Relaxed structures from a DFT study of MoF6 adsorbed on hydroxylated hexagonal La2O3(0001), with 10.0 OH per nm²

They can include metastable forms and reference structures, such as a clean host or a free molecule. Learned potentials proposed many of the starting structures, and made any amorphous part.

A slab (F6H12La36MoO60), relaxed in r2SCAN+rVV10 with the first 45 atoms held:
115
Lattice="11.7859 0 0 -5.893 10.2069 0 0 0 33" pbc="T T F"
O 1.963 1.134 5
O 5.891 1.134 5
O 9.82 1.134 5
O -0.001 4.536 5
O 3.927 4.536 5
O 7.856 4.536 5
O -1.966 7.938 5
O 1.963 7.938 5
O 5.891 7.938 5
La -0.001 2.267 5.603
La 3.928 2.267 5.603
La 7.856 2.267 5.603
La -1.965 5.67 5.603
La 1.963 5.67 5.603
La 5.892 5.67 5.603
La -3.93 9.072 5.603
La -0.001 9.072 5.603
La 3.928 9.072 5.603
O 3.926 0 7.106
O 7.855 0 7.106
O 11.784 0 7.106
O 1.962 3.402 7.106
O 5.891 3.402 7.106
O 9.82 3.402 7.106
O -0.002 6.805 7.106
O 3.926 6.805 7.106
O 7.855 6.805 7.106
La 1.96 1.131 8.585
La 5.888 1.131 8.585
La 9.817 1.131 8.585
La -0.005 4.533 8.585
La 3.924 4.533 8.585
La 7.853 4.533 8.585
La -1.969 7.936 8.585
La 1.96 7.936 8.585
La 5.888 7.936 8.585
O -0.004 2.265 9.241
O 3.924 2.265 9.241
O 7.853 2.265 9.241
O -1.968 5.668 9.241
O 1.96 5.668 9.241
O 5.889 5.668 9.241
O -3.933 9.07 9.241
O -0.004 9.07 9.241
O 3.924 9.07 9.241
O 5.905 1.028 11.038
O 1.892 1.165 11.049
O 9.872 1.168 11.036
O 5.897 7.944 10.962
O 3.991 4.566 11.07
O 7.791 4.553 11.079
O -1.945 7.899 11.128
O 1.92 7.894 11.147
O -0.008 4.584 11.243
La 3.915 2.216 11.693
La 7.869 2.224 11.674
La 2.063 5.625 11.748
La 5.892 5.778 11.722
La -0.019 9.051 11.664
La -0.014 2.266 11.764
La -2.077 5.642 11.764
La -3.983 9.099 11.759
La 3.984 9.1 11.764
O 5.902 2.784 13.207
O -4.074 7.145 13.242
O 9.219 3.205 13.329
O 2.593 3.26 13.348
O 4.055 7.234 13.296
O 5.876 9.871 13.276
O 3.691 0.253 13.421
O 8.236 0.112 13.55
H 5.884 3.669 13.665
O 0.021 8.699 14.042
O -1.713 5.843 14.133
O 1.718 5.865 14.119
O 0.01 2.464 14.185
O 5.87 5.166 14.239
La 5.872 0.817 14.697
La 5.959 7.735 14.706
La 1.962 1.385 14.806
La 9.829 1.423 14.814
La 3.702 4.628 14.904
La 8.078 4.616 14.875
La 2.095 7.978 14.861
La -2.009 7.979 14.995
La 0.005 4.657 15.16
O -4.027 9.311 15.624
O 4.231 2.303 15.748
O 7.5 2.334 15.712
O 7.861 6.598 16.238
O 3.908 6.698 16.161
O 4.435 9.37 16.229
O -1.893 3.692 16.308
O 0.036 6.892 16.264
O 1.879 3.585 16.361
H 7.736 2.158 16.63
H -4.208 9.289 16.575
O -1.128 9.696 16.607
F -0.013 1.104 16.713
H 4.173 2.303 16.708
O 1.351 9.618 16.733
H 0.357 9.562 16.965
H 4.046 6.928 17.089
H 9.851 3.242 17.159
H 7.755 6.743 17.184
H 0.059 7.151 17.189
F 9.437 1.19 17.324
H 1.785 3.38 17.296
H -1.706 10.079 17.271
H 1.876 9.865 17.512
Mo 4.856 9.926 17.84
F -5.072 9.557 18.08
F 4.971 8.109 18.404
F 3.231 9.58 18.757
F 11.06 0.984 19.189

A slab (F6H12La36MoO60), relaxed in r2SCAN+rVV10 with the first 45 atoms held:
115
Lattice="11.7859 0 0 -5.893 10.2069 0 0 0 33" pbc="T T F"
O 1.963 1.134 5
O 5.891 1.134 5
O 9.82 1.134 5
O -0.001 4.536 5
O 3.927 4.536 5
O 7.856 4.536 5
O -1.966 7.938 5
O 1.963 7.938 5
O 5.891 7.938 5
La -0.001 2.267 5.603
La 3.928 2.267 5.603
La 7.856 2.267 5.603
La -1.965 5.67 5.603
La 1.963 5.67 5.603
La 5.892 5.67 5.603
La -3.93 9.072 5.603
La -0.001 9.072 5.603
La 3.928 9.072 5.603
O 3.926 0 7.106
O 7.855 0 7.106
O 11.784 0 7.106
O 1.962 3.402 7.106
O 5.891 3.402 7.106
O 9.82 3.402 7.106
O -0.002 6.805 7.106
O 3.926 6.805 7.106
O 7.855 6.805 7.106
La 1.96 1.131 8.585
La 5.888 1.131 8.585
La 9.817 1.131 8.585
La -0.005 4.533 8.585
La 3.924 4.533 8.585
La 7.853 4.533 8.585
La -1.969 7.936 8.585
La 1.96 7.936 8.585
La 5.888 7.936 8.585
O -0.004 2.265 9.241
O 3.924 2.265 9.241
O 7.853 2.265 9.241
O -1.968 5.668 9.241
O 1.96 5.668 9.241
O 5.889 5.668 9.241
O -3.933 9.07 9.241
O -0.004 9.07 9.241
O 3.924 9.07 9.241
O 5.905 1.034 11.029
O 9.877 1.163 11.038
O 5.896 7.95 10.962
O 1.886 1.159 11.051
O 3.994 4.571 11.077
O 7.791 4.553 11.085
O -1.948 7.901 11.133
O 1.92 7.896 11.148
O -0.01 4.579 11.239
La 3.916 2.214 11.688
La 7.871 2.218 11.675
La 2.061 5.627 11.739
La 5.895 5.788 11.733
La -0.019 9.059 11.663
La -0.013 2.266 11.765
La -2.076 5.641 11.751
La -3.986 9.094 11.765
La 3.983 9.095 11.775
O 5.902 2.789 13.21
O -4.09 7.15 13.248
O 9.228 3.184 13.335
O 2.564 3.253 13.33
O 4.069 7.231 13.314
O 5.852 9.855 13.308
O 3.715 0.272 13.393
O 8.21 0.141 13.532
H 5.896 3.677 13.664
O 0.026 8.699 14.036
O -1.708 5.819 14.111
O 1.721 5.861 14.105
O 0.008 2.434 14.205
O 5.883 5.168 14.239
La 5.881 0.818 14.692
La 5.962 7.753 14.749
La 1.979 1.377 14.794
La 9.825 1.414 14.812
La 3.712 4.626 14.869
La 8.085 4.614 14.869
La 2.076 7.965 14.878
La -1.995 7.956 14.978
La 0.018 4.64 15.131
O -3.924 9.315 15.569
O 4.247 2.316 15.739
O 7.532 2.314 15.735
O 3.913 6.632 16.175
O 7.892 6.59 16.22
O 4.009 9.306 16.204
O -1.877 3.715 16.301
O 0.052 6.871 16.254
O 1.869 3.555 16.353
H -4.271 9.259 16.47
F -0.022 0.712 16.632
O -1.18 9.692 16.592
H 7.735 2.175 16.667
H 4.184 2.314 16.699
O 1.254 9.618 16.736
H 0.243 9.568 16.941
H 3.991 6.829 17.117
H 7.729 6.801 17.144
H 9.864 3.297 17.166
H 0.066 7.13 17.18
H -1.784 10.072 17.232
H 1.861 3.432 17.306
F 9.643 1.314 17.434
F 6.217 8.7 17.488
H 1.74 9.848 17.545
Mo 4.599 9.761 17.787
F 4.325 8.064 18.581
F 2.978 9.869 18.787
F 11.468 0.401 19.138

A slab (F6H12La36MoO60), relaxed in r2SCAN+rVV10 with the first 45 atoms held:
115
Lattice="11.7859 0 0 -5.893 10.2069 0 0 0 33" pbc="T T F"
O 1.963 1.134 5
O 5.891 1.134 5
O 9.82 1.134 5
O -0.001 4.536 5
O 3.927 4.536 5
O 7.856 4.536 5
O -1.966 7.938 5
O 1.963 7.938 5
O 5.891 7.938 5
La -0.001 2.267 5.603
La 3.928 2.267 5.603
La 7.856 2.267 5.603
La -1.965 5.67 5.603
La 1.963 5.67 5.603
La 5.892 5.67 5.603
La -3.93 9.072 5.603
La -0.001 9.072 5.603
La 3.928 9.072 5.603
O 3.926 0 7.106
O 7.855 0 7.106
O 11.784 0 7.106
O 1.962 3.402 7.106
O 5.891 3.402 7.106
O 9.82 3.402 7.106
O -0.002 6.805 7.106
O 3.926 6.805 7.106
O 7.855 6.805 7.106
La 1.96 1.131 8.585
La 5.888 1.131 8.585
La 9.817 1.131 8.585
La -0.005 4.533 8.585
La 3.924 4.533 8.585
La 7.853 4.533 8.585
La -1.969 7.936 8.585
La 1.96 7.936 8.585
La 5.888 7.936 8.585
O -0.004 2.265 9.241
O 3.924 2.265 9.241
O 7.853 2.265 9.241
O -1.968 5.668 9.241
O 1.96 5.668 9.241
O 5.889 5.668 9.241
O -3.933 9.07 9.241
O -0.004 9.07 9.241
O 3.924 9.07 9.241
O 5.886 1.046 11.013
O 1.89 1.165 11.036
O 9.895 1.166 11.034
O 5.881 7.939 10.959
O 3.97 4.573 11.102
O 7.79 4.565 11.091
O -1.92 7.886 11.104
O 1.93 7.908 11.133
O 0 4.561 11.259
La 3.906 2.215 11.673
La 7.871 2.208 11.69
La -2.058 5.64 11.737
La 5.89 5.784 11.715
La -3.964 9.079 11.739
La -0.012 9.075 11.669
La -0.006 2.242 11.817
La 2.04 5.648 11.752
La 3.981 9.108 11.754
O 5.873 2.787 13.184
O 6.015 9.89 13.206
O 2.489 3.196 13.321
O 9.258 3.227 13.325
O -4.043 7.131 13.281
O 4.025 7.233 13.305
O 3.625 0.144 13.375
O 8.168 0.24 13.417
H 5.88 3.651 13.661
O 0.02 8.683 14.009
O -1.649 5.856 14.11
O 5.834 5.202 14.207
O 1.711 5.802 14.161
O -0.044 2.349 14.383
La 1.98 1.252 14.706
La 5.903 7.775 14.744
La 5.887 0.799 14.772
La 3.71 4.63 14.798
La 8.064 4.704 14.766
La 9.657 1.417 14.903
La 2.087 8.017 14.909
La -2.012 8.012 14.968
La -0.042 4.651 15.149
O 4.155 2.378 15.658
O 7.398 2.502 15.682
O 4.306 9.384 15.732
O -4.16 9.294 15.766
O -2.005 3.682 16.311
O 3.855 6.57 16.255
O 7.906 6.575 16.268
O 0.032 6.905 16.262
O 1.631 9.917 16.394
F 1.791 3.366 16.492
O -1.261 9.784 16.499
H 4.019 2.229 16.599
H 7.523 2.346 16.624
H 3.936 9.325 16.621
H -4.122 9.266 16.727
H 0.921 9.755 17.029
H -1.877 10.204 17.105
H 3.873 6.626 17.214
H 7.913 6.608 17.228
H 0 7.09 17.204
F -0.126 1.725 17.345
H -1.985 3.721 17.271
F 2.339 1.339 17.498
F 0.258 4.28 17.924
Mo 1.166 2.65 18.332
F 2.678 3.537 18.904
F 1.444 1.252 19.591
O 0.038 3.049 19.795
H 0.133 2.361 20.469

A slab (H12La36O60), relaxed in r2SCAN+rVV10 with the first 45 atoms held:
108
Lattice="11.7859 0 0 -5.893 10.2069 0 0 0 29" pbc="T T F"
O 1.963 1.134 5
O 5.891 1.134 5
O 9.82 1.134 5
O -0.001 4.536 5
O 3.927 4.536 5
O 7.856 4.536 5
O -1.966 7.938 5
O 1.963 7.938 5
O 5.891 7.938 5
La -0.001 2.267 5.603
La 3.928 2.267 5.603
La 7.856 2.267 5.603
La -1.965 5.67 5.603
La 1.963 5.67 5.603
La 5.892 5.67 5.603
La -3.93 9.072 5.603
La -0.001 9.072 5.603
La 3.928 9.072 5.603
O 3.926 0 7.106
O 7.855 0 7.106
O 11.784 0 7.106
O 1.962 3.402 7.106
O 5.891 3.402 7.106
O 9.82 3.402 7.106
O -0.002 6.805 7.106
O 3.926 6.805 7.106
O 7.855 6.805 7.106
La 1.96 1.131 8.585
La 5.888 1.131 8.585
La 9.817 1.131 8.585
La -0.005 4.533 8.585
La 3.924 4.533 8.585
La 7.853 4.533 8.585
La -1.969 7.936 8.585
La 1.96 7.936 8.585
La 5.888 7.936 8.585
O -0.004 2.265 9.241
O 3.924 2.265 9.241
O 7.853 2.265 9.241
O -1.968 5.668 9.241
O 1.96 5.668 9.241
O 5.889 5.668 9.241
O -3.933 9.07 9.241
O -0.004 9.07 9.241
O 3.924 9.07 9.241
O 5.884 1.046 11.019
O 1.903 1.179 11.041
O 9.876 1.154 11.038
O 5.889 7.94 10.955
O 3.992 4.563 11.07
O 7.799 4.581 11.095
O -1.931 7.905 11.139
O 1.914 7.89 11.119
O -0.008 4.559 11.279
La 3.919 2.231 11.666
La 7.869 2.225 11.673
La 5.878 5.79 11.743
La 0.007 9.071 11.672
La 3.966 9.072 11.725
La -0.009 2.223 11.799
La -2.056 5.642 11.751
La 2.066 5.636 11.756
La -3.998 9.102 11.753
O 5.842 9.958 13.136
O 5.916 2.808 13.208
O 4.032 7.067 13.203
O 8.02 0.2 13.346
O 2.573 3.246 13.343
O 9.248 3.217 13.337
O -4.066 7.282 13.329
O 3.682 0.276 13.447
H 5.874 3.692 13.672
O 1.654 5.837 14.141
O -0.045 8.699 14.063
O -1.772 5.825 14.154
O 5.909 5.163 14.256
O 0.035 2.364 14.356
La 5.876 0.816 14.642
La 9.826 1.157 14.695
La 2.072 1.427 14.808
La 8.075 4.578 14.838
La 3.689 4.708 14.836
La 5.8 7.845 14.762
La -2.102 7.988 14.943
La 2.071 7.995 14.921
La -0.048 4.612 15.139
O 4.022 9.24 15.454
O 4.315 2.417 15.728
O -4.239 9.441 15.839
O 7.643 1.991 15.901
O 3.88 6.545 16.309
O 7.877 6.622 16.268
O -0.091 6.833 16.313
O 1.835 3.57 16.376
O -2.01 3.587 16.465
H 8.183 2.429 16.576
O -1.248 9.77 16.551
H 4.356 2.388 16.688
H -4.191 9.071 16.726
O 1.248 9.529 16.881
H 7.491 0.225 16.951
H 0.237 9.592 16.971
H 3.892 7.126 17.073
H 7.896 6.512 17.223
H -0.057 7.146 17.221
H -1.824 10.202 17.184
H 2.106 3.66 17.293
H -1.867 3.695 17.409
